Relaxed structures from a DFT study of the reaction O-H* + O-HfCl3* → (O)2HfCl2* + HCl (later ligand exchange; following O-H* + HfCl4 → O-HfCl3* + HCl; the grafted Hf is bonded to one O and one OH of the surface) on α-cristobalite SiO2(101) with 4.9 single silanols per nm²

They can include metastable forms and reference structures, such as a clean host or a free molecule. Learned potentials proposed many of the starting structures, and made any amorphous part.

A slab (Cl3H15HfO64Si32), relaxed in r2SCAN+rVV10 with the first 40 atoms held:
115
Lattice="12.8567 0 0 -2.0524 12.6918 0 0 0 22.5" pbc="T T F"
H 7.08 2.814 6
H 3.353 5.987 6
H -0.375 9.16 6
H 8.755 12.333 6
H 1.73 0.184 6.474
H 10.859 3.357 6.474
H 7.132 6.53 6.474
H 3.405 9.703 6.474
O 5.86 1.102 7.332
O 2.133 4.275 7.332
O 11.262 7.448 7.332
O 7.535 10.621 7.332
Si 6.589 2.542 7.355
Si 2.862 5.715 7.355
Si -0.866 8.888 7.355
Si 8.264 12.061 7.355
Si 2.254 0.295 7.843
O 9.267 0.518 7.774
Si 11.383 3.467 7.843
O 5.539 3.691 7.774
Si 7.656 6.64 7.843
O 1.812 6.864 7.774
Si 3.929 9.813 7.843
O 10.941 10.037 7.774
O 0 2.816 7.898
O 9.129 5.989 7.898
O 5.402 9.162 7.898
O 1.675 12.335 7.898
Si 5.232 0.017 8.345
O 2.383 1.84 8.29
Si 1.505 3.19 8.345
O 11.512 5.013 8.29
Si 10.634 6.363 8.345
O 7.785 8.186 8.29
Si 6.907 9.536 8.345
O 4.058 11.358 8.29
O 7.806 2.577 8.414
O 4.078 5.75 8.414
O 0.351 8.923 8.414
O 9.481 12.096 8.414
Si 1.644 8.062 8.845
Si 9.105 1.719 8.857
O 10.408 2.673 8.865
Si 5.378 4.896 8.857
O 6.682 5.847 8.863
O 2.951 9.016 8.867
Si 10.783 11.238 8.854
O -0.774 12.197 8.861
O 5.225 0.656 9.831
O 1.528 3.833 9.819
O 10.649 7.001 9.824
O 6.966 10.164 9.827
O 1.398 7.457 10.319
O 8.91 1.155 10.365
O 5.186 4.368 10.374
O 10.623 10.664 10.354
O 0.065 2.157 11.219
O 9.232 5.315 11.25
O 5.494 8.485 11.203
Si 4.568 0.412 11.282
Si 0.846 3.575 11.252
Si 9.995 6.748 11.273
Si 6.308 9.885 11.266
O 1.727 11.689 11.262
O -0.178 4.776 11.584
O 8.968 7.943 11.619
O 5.273 11.091 11.581
O 3.584 1.624 11.677
Si 1.906 7.647 11.839
Si 9.39 1.345 11.904
Si 5.656 4.568 11.914
Si 11.081 10.876 11.896
O 3.383 7.015 11.998
O 10.867 0.748 12.135
O 7.127 3.957 12.139
O 2.052 9.213 12.201
O -0.308 10.258 12.174
O 9.469 2.901 12.317
Si 4.89 7.486 12.324
O -1.657 12.444 12.264
O 5.763 0.383 12.379
Si 12.416 1.126 12.373
O 2.002 3.596 12.378
Si 8.677 4.306 12.398
O 5.754 6.124 12.357
O 11.165 6.776 12.387
O 7.43 9.888 12.421
Si 1.251 10.604 12.373
Si -0.393 5.886 12.747
Si 5.034 12.223 12.699
O 8.353 0.511 12.844
Si 3.335 2.783 12.792
O 0.894 6.869 12.83
Si 8.783 9.06 12.789
O 10.01 10.112 12.821
O 4.609 3.774 12.853
O 5.002 8.363 13.698
O -0.22 1.832 13.824
O 8.874 5.016 13.85
O 1.647 11.206 13.824
H 4.987 10.459 14.104
O 4.667 11.382 14.1
H 0.65 1.724 14.231
O 2.974 2.162 14.243
H 9.771 5.021 14.209
O -0.739 5.155 14.156
O 8.656 8.368 14.239
H -0.396 4.265 14.297
H 8.508 7.418 14.28
H 4.613 8.058 14.524
H 3.696 1.927 14.843
Hf 2.708 11.563 15.381
Cl 5.643 1.072 15.626
Cl 3.604 9.597 16.335
Cl 0.97 11.87 16.898

A slab (Cl3H15HfO64Si32), relaxed in r2SCAN+rVV10 with the first 40 atoms held:
115
Lattice="12.8567 0 0 -2.0524 12.6918 0 0 0 22.5" pbc="T T F"
H 7.08 2.814 6
H 3.353 5.987 6
H -0.375 9.16 6
H 8.755 12.333 6
H 1.73 0.184 6.474
H 10.859 3.357 6.474
H 7.132 6.53 6.474
H 3.405 9.703 6.474
O 5.86 1.102 7.332
O 2.133 4.275 7.332
O 11.262 7.448 7.332
O 7.535 10.621 7.332
Si 6.589 2.542 7.355
Si 2.862 5.715 7.355
Si -0.866 8.888 7.355
Si 8.264 12.061 7.355
Si 2.254 0.295 7.843
O 9.267 0.518 7.774
Si 11.383 3.467 7.843
O 5.539 3.691 7.774
Si 7.656 6.64 7.843
O 1.812 6.864 7.774
Si 3.929 9.813 7.843
O 10.941 10.037 7.774
O 0 2.816 7.898
O 9.129 5.989 7.898
O 5.402 9.162 7.898
O 1.675 12.335 7.898
Si 5.232 0.017 8.345
O 2.383 1.84 8.29
Si 1.505 3.19 8.345
O 11.512 5.013 8.29
Si 10.634 6.363 8.345
O 7.785 8.186 8.29
Si 6.907 9.536 8.345
O 4.058 11.358 8.29
O 7.806 2.577 8.414
O 4.078 5.75 8.414
O 0.351 8.923 8.414
O 9.481 12.096 8.414
Si 1.649 8.063 8.849
Si 9.105 1.718 8.856
O 10.407 2.673 8.865
Si 5.379 4.895 8.853
O 6.681 5.849 8.862
O 2.951 9.022 8.863
Si 10.782 11.237 8.855
O -0.776 12.196 8.862
O 5.218 0.665 9.826
O 1.513 3.825 9.825
O 10.65 7.002 9.825
O 6.948 10.194 9.814
O 1.453 7.464 10.334
O 8.904 1.145 10.357
O 5.199 4.343 10.361
O 10.612 10.656 10.354
O 5.47 8.515 11.177
Si 6.265 9.923 11.242
Si 4.544 0.449 11.274
O 0.046 2.179 11.26
Si 0.836 3.594 11.266
O 9.223 5.329 11.258
Si 9.988 6.758 11.271
O 1.685 11.737 11.262
O -0.176 4.811 11.589
O 8.96 7.959 11.602
O 5.23 11.121 11.572
O 3.574 1.677 11.654
Si 9.383 1.34 11.895
Si 5.675 4.57 11.894
Si 1.935 7.695 11.862
Si 11.069 10.868 11.897
O 10.854 0.731 12.131
O 7.137 3.945 12.148
O 3.414 7.095 12.1
O 2.056 9.269 12.189
O -0.32 10.259 12.182
O 9.486 2.899 12.29
O 5.805 6.137 12.272
Si 4.951 7.502 12.34
O -1.675 12.437 12.258
O 5.737 0.424 12.374
Si 12.399 1.12 12.388
O 1.994 3.629 12.389
Si 8.688 4.299 12.399
O 11.152 6.802 12.395
O 7.406 9.944 12.384
Si 1.234 10.644 12.379
Si -0.387 5.931 12.745
Si 8.733 9.086 12.748
Si 5 12.254 12.695
O 8.332 0.526 12.837
Si 3.337 2.822 12.787
O 4.608 3.819 12.844
O 0.893 6.92 12.825
O 9.999 10.087 12.827
O 5.154 8.268 13.768
O 1.618 11.255 13.824
O -0.249 1.785 13.857
O 8.92 4.981 13.858
O 4.613 11.436 14.099
O 3.008 2.184 14.236
H 9.816 4.92 14.214
O -0.735 5.218 14.164
H 6.01 8.151 14.201
O 8.379 8.379 14.169
H 4.916 10.513 14.156
H 0.603 1.64 14.286
H -0.286 4.396 14.383
H 8.787 7.531 14.369
H 3.74 2.022 14.849
Hf 2.645 11.7 15.392
Cl 5.676 1.173 15.623
Cl 3.54 9.821 16.445
Cl 0.849 12.12 16.817

A slab (Cl3H15HfO64Si32), relaxed in r2SCAN+rVV10 with the first 40 atoms held:
115
Lattice="12.8567 0 0 -2.0524 12.6918 0 0 0 22.5" pbc="T T F"
H 7.08 2.814 6
H 3.353 5.987 6
H -0.375 9.16 6
H 8.755 12.333 6
H 1.73 0.184 6.474
H 10.859 3.357 6.474
H 7.132 6.53 6.474
H 3.405 9.703 6.474
O 5.86 1.102 7.332
O 2.133 4.275 7.332
O 11.262 7.448 7.332
O 7.535 10.621 7.332
Si 6.589 2.542 7.355
Si 2.862 5.715 7.355
Si -0.866 8.888 7.355
Si 8.264 12.061 7.355
Si 2.254 0.295 7.843
O 9.267 0.518 7.774
Si 11.383 3.467 7.843
O 5.539 3.691 7.774
Si 7.656 6.64 7.843
O 1.812 6.864 7.774
Si 3.929 9.813 7.843
O 10.941 10.037 7.774
O 0 2.816 7.898
O 9.129 5.989 7.898
O 5.402 9.162 7.898
O 1.675 12.335 7.898
Si 5.232 0.017 8.345
O 2.383 1.84 8.29
Si 1.505 3.19 8.345
O 11.512 5.013 8.29
Si 10.634 6.363 8.345
O 7.785 8.186 8.29
Si 6.907 9.536 8.345
O 4.058 11.358 8.29
O 7.806 2.577 8.414
O 4.078 5.75 8.414
O 0.351 8.923 8.414
O 9.481 12.096 8.414
Si 9.099 1.718 8.851
O 10.407 2.669 8.865
Si 5.379 4.892 8.857
O 6.68 5.848 8.862
Si 1.652 8.069 8.856
O 2.954 9.022 8.863
Si 10.782 11.237 8.853
O -0.776 12.196 8.863
O 5.28 0.651 9.816
O 1.512 3.805 9.84
O 10.641 7 9.828
O 6.931 10.185 9.818
O 8.853 1.144 10.339
O 10.621 10.646 10.349
O 5.193 4.334 10.361
O 1.464 7.55 10.377
Si 4.558 0.483 11.235
O 5.44 8.544 11.226
Si 6.228 9.959 11.246
O -0.06 2.284 11.31
Si 0.838 3.632 11.295
O 9.186 5.359 11.271
Si 9.965 6.781 11.273
O 1.662 11.786 11.26
O 3.581 1.741 11.453
O 5.208 11.176 11.54
O -0.094 4.913 11.6
O 8.953 8.001 11.594
Si 9.325 1.343 11.874
Si 5.641 4.558 11.906
Si 1.915 7.793 11.916
Si 11.027 10.925 11.894
O 10.786 0.695 12.07
O 9.466 2.907 12.249
O 7.113 3.962 12.175
O 3.378 7.182 12.19
O -0.356 10.354 12.241
O -1.725 12.51 12.176
O 5.736 6.129 12.269
O 2.03 9.37 12.287
O 5.698 0.468 12.379
Si 12.304 1.158 12.362
O 1.987 3.575 12.434
Si 8.67 4.305 12.401
O 11.121 6.82 12.404
Si 4.938 7.523 12.39
O 7.373 9.979 12.387
Si 1.19 10.737 12.396
Si 3.345 2.737 12.714
Si 8.705 9.128 12.737
Si 4.954 12.269 12.712
O 8.279 0.565 12.838
O 4.578 3.777 12.843
Si -0.387 6.002 12.764
O 9.958 10.146 12.819
O 0.847 7.043 12.868
O 12.511 1.816 13.834
O 5.197 8.228 13.836
O 8.924 4.957 13.869
O 1.521 11.46 13.869
O 3.186 1.801 14.016
H 2.467 11.385 14.119
O 4.545 11.487 14.082
H 9.829 4.911 14.204
O -0.73 5.271 14.175
H 6.1 8.172 14.18
O 8.354 8.418 14.158
H 4.937 10.623 14.258
H 8.81 7.604 14.391
H -0.191 4.526 14.459
H 12.453 1.229 14.596
Cl -1.216 11.797 15.304
Hf 2.752 0.5 15.369
Cl 2.552 12.498 16.595
Cl 1.831 2.016 16.886

A slab (Cl3H15HfO64Si32), relaxed in r2SCAN+rVV10 with the first 40 atoms held:
115
Lattice="12.8567 0 0 -2.0524 12.6918 0 0 0 22.5" pbc="T T F"
H 7.08 2.814 6
H 3.353 5.987 6
H -0.375 9.16 6
H 8.755 12.333 6
H 1.73 0.184 6.474
H 10.859 3.357 6.474
H 7.132 6.53 6.474
H 3.405 9.703 6.474
O 5.86 1.102 7.332
O 2.133 4.275 7.332
O 11.262 7.448 7.332
O 7.535 10.621 7.332
Si 6.589 2.542 7.355
Si 2.862 5.715 7.355
Si -0.866 8.888 7.355
Si 8.264 12.061 7.355
Si 2.254 0.294 7.843
O 9.266 0.518 7.774
Si 11.383 3.467 7.843
O 5.539 3.691 7.774
Si 7.656 6.64 7.843
O 1.812 6.864 7.774
Si 3.929 9.813 7.843
O 10.942 10.037 7.774
O 0 2.816 7.898
O 9.129 5.989 7.898
O 5.402 9.162 7.898
O 1.675 12.335 7.898
Si 5.232 0.017 8.345
O 2.383 1.84 8.29
Si 1.505 3.19 8.345
O 11.512 5.013 8.29
Si 10.634 6.363 8.345
O 7.785 8.186 8.29
Si 6.907 9.536 8.345
O 4.058 11.358 8.29
O 7.806 2.577 8.414
O 4.078 5.75 8.414
O 0.351 8.923 8.414
O 9.48 12.096 8.414
Si 1.65 8.064 8.848
Si 9.104 1.717 8.855
O 10.407 2.673 8.865
Si 5.379 4.894 8.854
O 6.681 5.849 8.863
O 2.951 9.022 8.864
Si 10.782 11.237 8.854
O -0.776 12.196 8.862
O 5.223 0.668 9.825
O 1.51 3.827 9.825
O 10.644 6.999 9.828
O 6.949 10.196 9.813
O 1.456 7.465 10.334
O 8.905 1.136 10.353
O 5.197 4.341 10.36
O 10.616 10.653 10.351
O 5.48 8.514 11.179
Si 6.269 9.925 11.241
Si 4.549 0.454 11.273
O 0.041 2.194 11.271
Si 0.837 3.604 11.27
O 9.222 5.339 11.281
Si 9.989 6.766 11.281
O 1.69 11.743 11.261
O -0.165 4.828 11.598
O 8.969 7.973 11.617
O 5.229 11.12 11.572
O 3.579 1.681 11.652
Si 9.391 1.333 11.888
Si 5.681 4.565 11.892
Si 1.947 7.701 11.857
Si 11.081 10.875 11.89
O 10.86 0.721 12.123
O 7.141 3.934 12.14
O 3.423 7.096 12.095
O 2.072 9.277 12.178
O -0.311 10.259 12.176
O -1.657 12.446 12.237
O 9.496 2.894 12.272
O 5.814 6.132 12.268
Si 4.962 7.498 12.339
O 5.742 0.428 12.376
Si 12.403 1.118 12.387
O 2 3.635 12.389
Si 8.691 4.288 12.404
O 11.158 6.813 12.399
O 7.409 9.954 12.384
Si 1.244 10.646 12.374
Si 5.005 12.256 12.693
O 8.34 0.524 12.833
Si 3.341 2.825 12.786
O 4.614 3.818 12.846
Si -0.377 5.951 12.75
O 0.904 6.937 12.827
Si 8.741 9.109 12.754
O 10.01 10.106 12.827
O 5.165 8.258 13.769
O 1.627 11.252 13.822
O -0.253 1.759 13.865
O 8.91 4.935 13.877
O 4.62 11.443 14.101
O 3.008 2.184 14.235
H 9.804 4.877 14.237
O -0.724 5.256 14.178
H 6.015 8.128 14.21
O 8.38 8.433 14.187
H 4.938 10.525 14.167
H 0.605 1.631 14.287
H -0.199 4.503 14.464
H 8.898 7.683 14.49
H 3.741 2.012 14.843
Hf 2.652 11.688 15.392
Cl 5.663 1.168 15.636
Cl 3.563 9.81 16.437
Cl 0.854 12.079 16.824

A slab (Cl2H14HfO64Si32), relaxed in r2SCAN+rVV10 with the first 40 atoms held:
113
Lattice="12.8567 0 0 -2.0524 12.6918 0 0 0 25" pbc="T T F"
H 7.08 2.814 6
H 3.353 5.987 6
H -0.375 9.16 6
H 8.755 12.333 6
H 1.73 0.184 6.474
H 10.859 3.357 6.474
H 7.132 6.53 6.474
H 3.405 9.703 6.474
O 5.86 1.102 7.332
O 2.133 4.275 7.332
O 11.262 7.448 7.332
O 7.535 10.621 7.332
Si 6.589 2.542 7.355
Si 2.862 5.715 7.355
Si -0.866 8.888 7.355
Si 8.264 12.061 7.355
Si 2.254 0.295 7.843
O 9.267 0.518 7.774
Si 11.383 3.467 7.843
O 5.539 3.691 7.774
Si 7.656 6.64 7.843
O 1.812 6.864 7.774
Si 3.929 9.813 7.843
O 10.941 10.037 7.774
O 0 2.816 7.898
O 9.129 5.989 7.898
O 5.402 9.162 7.898
O 1.675 12.335 7.898
Si 5.232 0.017 8.345
O 2.383 1.84 8.29
Si 1.505 3.19 8.345
O 11.512 5.013 8.29
Si 10.634 6.363 8.345
O 7.785 8.186 8.29
Si 6.907 9.536 8.345
O 4.058 11.358 8.29
O 7.806 2.577 8.414
O 4.078 5.75 8.414
O 0.351 8.923 8.414
O 9.481 12.096 8.414
Si 9.102 1.72 8.847
O 10.409 2.671 8.865
Si 5.379 4.893 8.853
O 6.681 5.848 8.863
Si 1.65 8.067 8.859
O 2.954 9.019 8.863
Si 10.775 11.24 8.852
O -0.772 12.187 8.866
O 5.291 0.624 9.837
O 1.538 3.789 9.844
O 10.668 7.002 9.824
O 6.931 10.176 9.822
O 8.867 1.147 10.334
O 5.195 4.328 10.356
O 1.455 7.533 10.375
O 10.526 10.698 10.354
O 9.24 5.295 11.214
O 5.483 8.486 11.216
O 1.746 11.651 11.227
Si 4.612 0.363 11.27
O 0.067 2.125 11.263
Si 0.884 3.526 11.293
Si 10.004 6.723 11.263
Si 6.26 9.909 11.259
O 3.606 1.59 11.57
O -0.116 4.747 11.627
O 8.969 7.911 11.607
O 5.234 11.105 11.603
Si 9.367 1.325 11.859
Si 5.677 4.528 11.891
Si 1.917 7.716 11.92
Si 11.017 10.846 11.888
O 10.831 0.664 12.018
O -0.363 10.217 12.024
O 7.154 3.927 12.124
O 3.397 7.121 12.141
O 9.523 2.883 12.263
O 5.764 6.089 12.293
O 5.726 0.338 12.445
Si 12.348 1.086 12.366
O 2.039 3.5 12.429
Si 8.708 4.273 12.363
O 11.164 6.734 12.388
Si 4.948 7.479 12.376
O 1.998 9.271 12.367
O 7.422 9.911 12.382
Si 1.154 10.645 12.355
O -1.712 12.397 12.359
Si 3.4 2.686 12.748
O 8.317 0.568 12.818
O 4.636 3.72 12.829
Si -0.373 5.875 12.762
Si 8.727 9.034 12.752
O 10 10.03 12.842
Si 5.039 12.205 12.782
O 0.885 6.887 12.851
O 12.493 1.856 13.794
O 8.935 4.978 13.816
O 5.16 8.201 13.822
O 1.243 11.419 13.781
O 3.253 1.866 14.142
H 9.836 4.931 14.167
O -0.721 5.146 14.176
H 6.062 8.191 14.174
O 8.371 8.308 14.163
O 4.899 11.492 14.222
H -0.378 4.253 14.299
H 8.693 7.409 14.294
H 4.828 10.532 14.251
H -0.191 1.323 14.581
Hf 3.166 0.171 15.039
Cl 1.059 0.01 16.066
Cl 4.803 0.043 16.668

A slab (Cl2H14HfO64Si32), relaxed in r2SCAN+rVV10 with the first 40 atoms held:
113
Lattice="12.8567 0 0 -2.0524 12.6918 0 0 0 25" pbc="T T F"
H 7.08 2.814 6
H 3.353 5.987 6
H -0.375 9.16 6
H 8.755 12.333 6
H 1.73 0.184 6.474
H 10.859 3.357 6.474
H 7.132 6.53 6.474
H 3.405 9.703 6.474
O 5.86 1.102 7.332
O 2.133 4.275 7.332
O 11.262 7.448 7.332
O 7.535 10.621 7.332
Si 6.589 2.542 7.355
Si 2.862 5.715 7.355
Si -0.866 8.888 7.355
Si 8.264 12.061 7.355
Si 2.254 0.295 7.843
O 9.267 0.518 7.774
Si 11.383 3.467 7.843
O 5.539 3.691 7.774
Si 7.656 6.64 7.843
O 1.812 6.864 7.774
Si 3.929 9.813 7.843
O 10.941 10.037 7.774
O 0 2.816 7.898
O 9.129 5.989 7.898
O 5.402 9.162 7.898
O 1.675 12.335 7.898
Si 5.232 0.017 8.345
O 2.383 1.84 8.29
Si 1.505 3.19 8.345
O 11.512 5.013 8.29
Si 10.634 6.363 8.345
O 7.785 8.186 8.29
Si 6.907 9.536 8.345
O 4.058 11.358 8.29
O 7.806 2.577 8.414
O 4.078 5.75 8.414
O 0.351 8.923 8.414
O 9.481 12.096 8.414
Si 9.103 1.718 8.846
Si 10.776 11.241 8.848
O 10.408 2.671 8.865
Si 5.378 4.893 8.854
O 6.681 5.847 8.864
Si 1.649 8.067 8.857
O 2.954 9.018 8.864
O -0.771 12.189 8.866
O 5.31 0.63 9.836
O 1.543 3.792 9.842
O 10.642 6.995 9.831
O 6.944 10.165 9.825
O 8.88 1.127 10.33
O 10.536 10.698 10.348
O 5.182 4.328 10.354
O 1.44 7.534 10.369
O 1.797 11.628 11.21
Si 4.635 0.353 11.265
O 0.068 2.139 11.263
Si 0.892 3.535 11.292
O 9.251 5.315 11.285
Si 10.013 6.744 11.297
O 5.502 8.489 11.253
Si 6.3 9.898 11.274
O 3.61 1.562 11.572
O -0.099 4.756 11.636
O 5.27 11.101 11.603
O 8.995 7.94 11.663
Si 9.394 1.318 11.849
Si 5.688 4.509 11.884
Si 1.94 7.695 11.904
Si 11.058 10.857 11.868
O 10.856 0.649 12.019
O -0.325 10.213 11.982
O 7.159 3.882 12.073
O 3.418 7.08 12.067
O 9.544 2.876 12.233
O 5.775 6.062 12.311
Si 1.191 10.621 12.327
O -1.656 12.412 12.324
Si 12.373 1.081 12.357
O 2.053 3.491 12.421
Si 8.7 4.25 12.382
O 11.205 6.754 12.388
Si 4.959 7.451 12.381
O 2.038 9.252 12.364
O 7.455 9.914 12.396
O 5.745 0.332 12.45
Si 3.409 2.674 12.736
O 8.345 0.562 12.822
O 4.653 3.691 12.825
Si -0.348 5.884 12.774
Si 8.782 9.077 12.807
O 10.052 10.077 12.849
Si 5.066 12.204 12.763
O 0.923 6.882 12.859
O 12.527 1.831 13.795
O 1.26 11.411 13.753
O 8.82 4.854 13.877
O 5.217 8.068 13.86
H 5.006 8.995 14.03
O 3.257 1.851 14.134
O 4.922 11.353 14.139
H 9.696 5.076 14.214
O -0.678 5.163 14.192
H -0.385 4.251 14.296
O 8.631 8.452 14.286
H 7.814 7.984 14.483
H 12.636 1.29 14.585
Hf 3.21 0.154 15.009
H 4.647 11.791 14.952
Cl -0.875 12.68 16.16
Cl 5.029 0.019 16.481

A slab (Cl2H14HfO64Si32), relaxed in r2SCAN+rVV10 with the first 40 atoms held:
113
Lattice="12.8567 0 0 -2.0524 12.6918 0 0 0 25" pbc="T T F"
H 7.08 2.814 6
H 3.353 5.987 6
H -0.375 9.16 6
H 8.755 12.333 6
H 1.73 0.184 6.474
H 10.859 3.357 6.474
H 7.132 6.53 6.474
H 3.405 9.703 6.474
O 5.86 1.102 7.332
O 2.133 4.275 7.332
O 11.262 7.448 7.332
O 7.535 10.621 7.332
Si 6.589 2.542 7.355
Si 2.862 5.715 7.355
Si -0.866 8.888 7.355
Si 8.264 12.061 7.355
Si 2.254 0.295 7.843
O 9.267 0.518 7.774
Si 11.383 3.467 7.843
O 5.539 3.691 7.774
Si 7.656 6.64 7.843
O 1.812 6.864 7.774
Si 3.929 9.813 7.843
O 10.941 10.037 7.774
O 0 2.816 7.898
O 9.129 5.989 7.898
O 5.402 9.162 7.898
O 1.675 12.335 7.898
Si 5.232 0.017 8.345
O 2.383 1.84 8.29
Si 1.505 3.19 8.345
O 11.512 5.013 8.29
Si 10.634 6.363 8.345
O 7.785 8.186 8.29
Si 6.907 9.536 8.345
O 4.058 11.358 8.29
O 7.806 2.577 8.414
O 4.078 5.75 8.414
O 0.351 8.923 8.414
O 9.481 12.096 8.414
Si 1.647 8.061 8.847
Si 9.107 1.721 8.853
O 10.408 2.676 8.864
Si 5.378 4.893 8.853
O 6.68 5.849 8.862
O 2.949 9.02 8.865
Si 10.783 11.237 8.856
O -0.774 12.196 8.863
O 5.22 0.65 9.832
O 1.527 3.851 9.811
O 10.663 7.016 9.817
O 6.914 10.176 9.827
O 1.426 7.446 10.321
O 8.928 1.158 10.358
O 5.2 4.319 10.354
O 10.622 10.668 10.362
O 0.101 2.171 11.227
Si 0.852 3.606 11.248
O 9.19 5.372 11.225
Si 4.574 0.456 11.294
Si 9.985 6.784 11.256
O 5.442 8.56 11.275
Si 6.257 9.958 11.283
O 1.725 11.736 11.338
O 3.58 1.676 11.647
O -0.191 4.794 11.575
O 8.977 7.999 11.583
O 5.265 11.191 11.617
Si 1.924 7.652 11.845
Si 9.418 1.393 11.886
Si 5.681 4.562 11.884
Si 11.078 10.881 11.905
O 10.887 0.781 12.138
O 7.146 3.942 12.144
O 3.396 7.034 12.054
O 9.533 2.961 12.248
O 5.806 6.133 12.229
O 2.056 9.228 12.171
O -0.312 10.266 12.194
O -1.658 12.448 12.273
O 5.764 0.48 12.393
Si 12.437 1.145 12.377
O 2.014 3.663 12.366
Si 8.691 4.333 12.371
O 11.142 6.793 12.386
Si 4.916 7.475 12.366
O 7.425 9.965 12.398
Si 1.249 10.605 12.397
Si -0.404 5.91 12.734
O 8.368 0.625 12.849
Si 3.338 2.83 12.768
O 4.625 3.803 12.849
O 0.879 6.893 12.82
Si 8.746 9.1 12.753
O 10.011 10.107 12.841
Si 5.051 12.323 12.753
O -0.188 1.847 13.83
O 8.923 5.026 13.828
O 4.992 8.106 13.855
O 1.648 11.119 13.891
O -0.758 5.179 14.144
H 0.714 1.809 14.179
O 2.935 2.193 14.203
H 9.828 4.986 14.17
H 5.86 8.275 14.238
O 8.432 8.364 14.164
O 4.731 11.621 14.184
H -0.392 4.3 14.296
H 8.711 7.447 14.268
H 3.588 1.803 14.798
Hf 3.089 11.335 15.144
Cl 4.726 0.605 16.366
Cl 3.247 9.525 16.579

A slab (Cl2H14HfO64Si32), relaxed in r2SCAN+rVV10 with the first 40 atoms held:
113
Lattice="12.8567 0 0 -2.0524 12.6918 0 0 0 25" pbc="T T F"
H 7.08 2.814 6
H 3.353 5.987 6
H -0.375 9.16 6
H 8.755 12.333 6
H 1.73 0.184 6.474
H 10.859 3.357 6.474
H 7.132 6.53 6.474
H 3.405 9.703 6.474
O 5.86 1.102 7.332
O 2.133 4.275 7.332
O 11.262 7.448 7.332
O 7.535 10.621 7.332
Si 6.589 2.542 7.355
Si 2.862 5.715 7.355
Si -0.866 8.888 7.355
Si 8.264 12.061 7.355
Si 2.254 0.294 7.843
O 9.266 0.518 7.774
Si 11.383 3.467 7.843
O 5.539 3.691 7.774
Si 7.656 6.64 7.843
O 1.812 6.864 7.774
Si 3.929 9.813 7.843
O 10.942 10.037 7.774
O 0 2.816 7.898
O 9.129 5.989 7.898
O 5.402 9.162 7.898
O 1.675 12.335 7.898
Si 5.232 0.017 8.345
O 2.383 1.84 8.29
Si 1.505 3.19 8.345
O 11.512 5.013 8.29
Si 10.634 6.363 8.345
O 7.785 8.186 8.29
Si 6.907 9.536 8.345
O 4.058 11.358 8.29
O 7.806 2.577 8.414
O 4.078 5.75 8.414
O 0.351 8.923 8.414
O 9.48 12.096 8.414
Si 9.103 1.719 8.848
Si 10.776 11.24 8.849
O 10.409 2.67 8.865
Si 5.378 4.893 8.855
O 6.681 5.847 8.865
Si 1.646 8.066 8.855
O 2.955 9.013 8.865
O -0.772 12.189 8.865
O 5.304 0.627 9.835
O 1.551 3.793 9.842
O 10.667 7.002 9.824
O 6.94 10.145 9.838
O 8.873 1.148 10.337
O 10.539 10.695 10.348
O 5.186 4.342 10.362
O 1.409 7.527 10.361
O 0.089 2.116 11.246
O 9.258 5.287 11.215
O 1.818 11.607 11.222
Si 4.647 0.339 11.272
Si 0.905 3.514 11.291
Si 10.02 6.717 11.27
O 5.501 8.478 11.276
Si 6.309 9.886 11.297
O 3.61 1.539 11.584
O -0.1 4.725 11.639
O 8.986 7.898 11.635
O 5.29 11.091 11.636
Si 9.392 1.322 11.859
Si 5.678 4.506 11.897
Si 1.913 7.677 11.892
Si 11.056 10.847 11.871
O 10.857 0.659 12.001
O 3.389 7.039 12.02
O -0.322 10.212 11.986
O 7.163 3.915 12.094
O 9.541 2.881 12.266
Si 1.197 10.609 12.341
O -1.669 12.399 12.338
O 5.768 0.338 12.439
Si 12.375 1.077 12.35
O 2.062 3.475 12.425
Si 8.713 4.265 12.355
O 5.742 6.056 12.361
O 11.189 6.717 12.384
Si 4.912 7.441 12.366
O 2.026 9.224 12.364
O 7.471 9.876 12.416
O 8.354 0.565 12.83
Si 3.411 2.644 12.752
O 4.657 3.668 12.832
Si -0.358 5.853 12.771
Si 8.796 9.022 12.794
O 10.047 10.048 12.836
Si 5.074 12.204 12.796
O 0.907 6.858 12.857
O 12.517 1.844 13.78
O 8.896 4.969 13.814
O 5.051 8.212 13.797
O 1.275 11.384 13.768
O 3.257 1.835 14.151
H 9.79 4.961 14.182
O -0.702 5.132 14.188
O 8.643 8.324 14.242
O 4.891 11.507 14.239
H -0.378 4.231 14.302
H 8.566 7.365 14.264
H 5.001 10.551 14.291
H -0.179 1.306 14.565
H 5.03 7.694 14.604
Hf 3.168 0.128 15.03
Cl -1 12.639 16.033
Cl 4.779 0.006 16.687
